Relaxed crystal structures

Cu2GaBS4 (I-42m), relaxed in r2SCAN:
{"group": "I-42m", "cell": {"a": 4.993, "c": 10.407}, "sites": [["B", "2a", 0, 0, 0], ["Ga", "2b", 0, 0, 0.5], ["Cu", "4d", 0, 0.5, 0.25], ["S", "8i", 0.2189, 0.2189, 0.1153]]}

Cu2GaBS4 (Pmn21), relaxed in r2SCAN:
{"group": "Pmn2_1", "cell": {"a": 6.962, "b": 6.285, "c": 5.93}, "sites": [["Cu", "4b", 0.2546, 0.3287, 0], ["Ga", "2a", 0, 0.8586, -0.0115], ["B", "2a", 0, 0.1683, 0.4867], ["S", "2a", 0, 0.8809, 0.3765], ["S", "2a", 0, 0.1805, 0.8151], ["S", "4b", 0.2247, 0.326, 0.3784]]}

Cu2AlBS4 (Pmn21), relaxed in r2SCAN:
{"group": "Pmn2_1", "cell": {"a": 6.958, "b": 6.269, "c": 5.919}, "sites": [["Cu", "4b", 0.2546, 0.3268, 0], ["Al", "2a", 0, 0.8563, -0.0145], ["B", "2a", 0, 0.1687, 0.4862], ["S", "2a", 0, 0.8821, 0.3701], ["S", "2a", 0, 0.1762, 0.8151], ["S", "4b", 0.2265, 0.3255, 0.3797]]}

YCu2BS4 (I-42m), relaxed in r2SCAN:
{"group": "I-42m", "cell": {"a": 6.033, "c": 7.21}, "sites": [["B", "2a", 0, 0, 0], ["Y", "2b", 0, 0, 0.5], ["Cu", "4d", 0, 0.5, 0.25], ["S", "8i", 0.1848, 0.1848, 0.1508]]}

Cu2CoSiS4 (I-42m), relaxed in r2SCAN:
{"group": "I-42m", "cell": {"a": 5.195, "c": 10.418}, "sites": [["Si", "2a", 0, 0, 0], ["Co", "2b", 0, 0, 0.5], ["Cu", "4d", 0, 0.5, 0.25], ["S", "8i", 0.2376, 0.2376, 0.1215]]}

Cu2AlBS4 (Pc), relaxed in r2SCAN:
{"group": "Pn", "cell": {"a": 7.164, "b": 6.115, "c": 5.907, "beta": 89.78}, "sites": [["Cu", "2a", 0, 0.8483, -0.012], ["Cu", "2a", 0.7514, 0.3295, -0.0063], ["Al", "2a", 0.2545, 0.3204, -0.0155], ["B", "2a", 0.0022, 0.1771, 0.482], ["S", "2a", 0.0041, 0.8779, 0.3723], ["S", "2a", 0.0014, 0.1825, 0.8124], ["S", "2a", 0.2263, 0.3179, 0.3697], ["S", "2a", 0.7781, 0.3238, 0.3748]]}
